Relaxed point defects in LaAu7Al5 (Imm2)

Each is one defect in a periodic cell, named by the atoms that it adds and removes. Nearby atoms may have rearranged, and its site needn't be the most stable one. Unless it was free, the lattice is the bulk crystal's, which may come from another functional.

One La vacancy (Al20Au28La3), relaxed in r2SCAN:
51
Lattice="5.5026 0 -9.0534 0 0 18.1067 -11.0053 -9.3471 9.0534" pbc="T T T"
Au 2.742 -1.507 -4.651
Al 0 -4.63 -2.283
Al 1.387 -2.216 -2.132
Au 2.782 0 -2.105
Au 0 -3.046 -0.068
Au 2.749 -1.841 0.181
Au -2.751 -4.674 1.502
Al 2.685 0 2.125
Al -4.167 -6.964 2.314
Al -1.336 -2.384 2.314
Al 1.336 -2.384 2.314
Au 0 0 2.362
Au 2.761 -1.507 4.402
La -2.751 -4.674 4.538
Au -5.503 -6.482 4.704
Au 0 -2.866 4.704
Au 0 0 6.018
Al -6.909 -7.054 6.832
Al -4.096 -7.054 6.832
Al -1.407 -2.293 6.832
Al 1.407 -2.293 6.832
Au 2.721 0 6.948
Au -2.751 -4.674 7.477
Au -5.503 -6.182 8.935
Au 0 -3.165 8.935
La 0 0 9.069
Au -8.256 -7.506 9.235
Au 2.753 -1.841 9.235
Au -2.751 -4.674 10.556
Al 2.817 0 11.178
Al -6.853 -6.968 11.377
Al -4.152 -6.968 11.377
Al -1.35 -2.38 11.377
Al 1.35 -2.38 11.377
Au -5.503 -4.695 11.497
Au 0 -4.652 11.497
Au 0 0 12.028
Au -8.244 -7.84 13.456
La -2.751 -4.674 13.591
Au -5.503 -6.529 13.813
Au 0 -2.818 13.813
Au 0 0 15.397
Al -5.503 -4.717 15.823
Al -6.89 -7.131 15.975
Al -4.115 -7.131 15.975
Al -1.387 -2.216 15.975
Au -2.751 -4.674 16.53
Au -5.503 -6.301 18.038
Au -8.252 -7.506 18.288
Al -6.838 -6.964 20.421
Au -8.264 -7.84 22.509

One Au vacancy (Al20Au27La4), relaxed in r2SCAN:
51
Lattice="5.5026 0 -9.0534 0 0 18.1067 -11.0053 -9.3471 9.0534" pbc="T T T"
Au 2.77 -1.505 -4.63
Al 0 -4.647 -2.319
Al 1.406 -2.247 -2.209
Au 2.869 0 -2.104
Au 0 -3.157 -0.104
La 0 0 0.034
Au 2.733 -1.835 0.19
Au -2.751 -4.674 1.474
Al 2.773 0 2.199
Al -4.156 -6.95 2.333
Al -1.347 -2.397 2.333
Al 1.347 -2.397 2.333
Au 0 -4.669 2.469
Au 0 0 2.951
Au 2.733 -1.505 4.424
La -2.751 -4.674 4.522
Au -5.503 -6.513 4.737
Au 0 -2.834 4.737
Al -6.916 -7.044 6.836
Al -4.09 -7.044 6.836
Al -1.413 -2.303 6.836
Al 1.413 -2.303 6.836
Au 2.633 0 6.949
Au -2.751 -4.674 7.457
Au -5.503 -6.174 8.943
Au 0 -3.173 8.943
La 0 0 8.943
Au -8.273 -7.512 9.243
Au 2.77 -1.835 9.243
Au -2.751 -4.674 10.527
Al 2.73 0 11.253
Al -6.849 -6.949 11.366
Al -4.157 -6.949 11.366
Al -1.346 -2.398 11.366
Al 1.346 -2.398 11.366
Au 0 0 11.911
Au -8.273 -7.842 13.477
La -2.751 -4.674 13.575
Au -5.503 -6.529 13.76
Au 0 -2.818 13.76
Au 0 0 15.123
Al -5.503 -4.701 15.788
Al -6.908 -7.1 15.898
Al -4.097 -7.1 15.898
Al -1.406 -2.247 15.898
Au -2.751 -4.674 16.51
Au -5.503 -6.19 18.003
Au -8.235 -7.512 18.297
Al -6.85 -6.95 20.44
Au -5.503 -4.678 20.576
Au -8.235 -7.842 22.53

One Al vacancy (Al19Au28La4), relaxed in r2SCAN:
51
Lattice="5.5026 0 -9.0534 0 0 18.1067 -11.0053 -9.3471 9.0534" pbc="T T T"
Au 2.773 -1.511 -4.646
Al 1.379 -2.428 -2.186
Au 2.751 0 -2.083
Au 0 -3.176 -0.109
Au 2.749 -1.836 0.175
Au -2.757 -4.674 1.493
Al 2.751 0 2.184
Al -4.157 -6.941 2.292
Al -1.356 -2.416 2.329
Al 1.356 -2.416 2.329
Au 0 -0.032 2.913
Au 2.73 -1.511 4.407
La -2.836 -4.674 4.564
Au -5.503 -6.666 4.696
Au 0 -2.894 4.708
Au 0 -0.024 6.008
Al -1.415 -2.262 6.82
Al 1.415 -2.262 6.82
Al -6.881 -6.919 6.867
Al -4.124 -6.919 6.867
Au 2.751 0 6.97
Au -2.662 -4.674 7.54
Au -5.503 -6.171 8.945
Au 0 -3.157 8.936
La -5.503 -9.335 9.032
Au -8.252 -7.511 9.228
Au 2.753 -1.836 9.228
Au -2.745 -4.674 10.547
Al 2.751 0 11.237
Al -1.345 -2.406 11.346
Al 1.345 -2.406 11.346
Al -6.859 -6.932 11.382
Al -4.146 -6.932 11.382
Au -5.503 -4.674 11.483
Au -5.503 -9.315 11.966
Au -8.233 -7.836 13.461
La -2.667 -4.674 13.618
Au 0 -2.681 13.75
Au -5.503 -6.453 13.761
Au -5.503 -9.323 15.061
Al -5.503 -4.674 15.765
Al -6.917 -7.085 15.874
Al -4.088 -7.085 15.874
Al -1.379 -2.428 15.921
Au -2.84 -4.674 16.593
Au -5.503 -6.19 17.99
La 0 -0.012 18.086
Au -8.256 -7.511 18.281
Al -6.848 -6.941 20.399
Au -5.503 -4.674 20.668
Au -8.275 -7.836 22.514
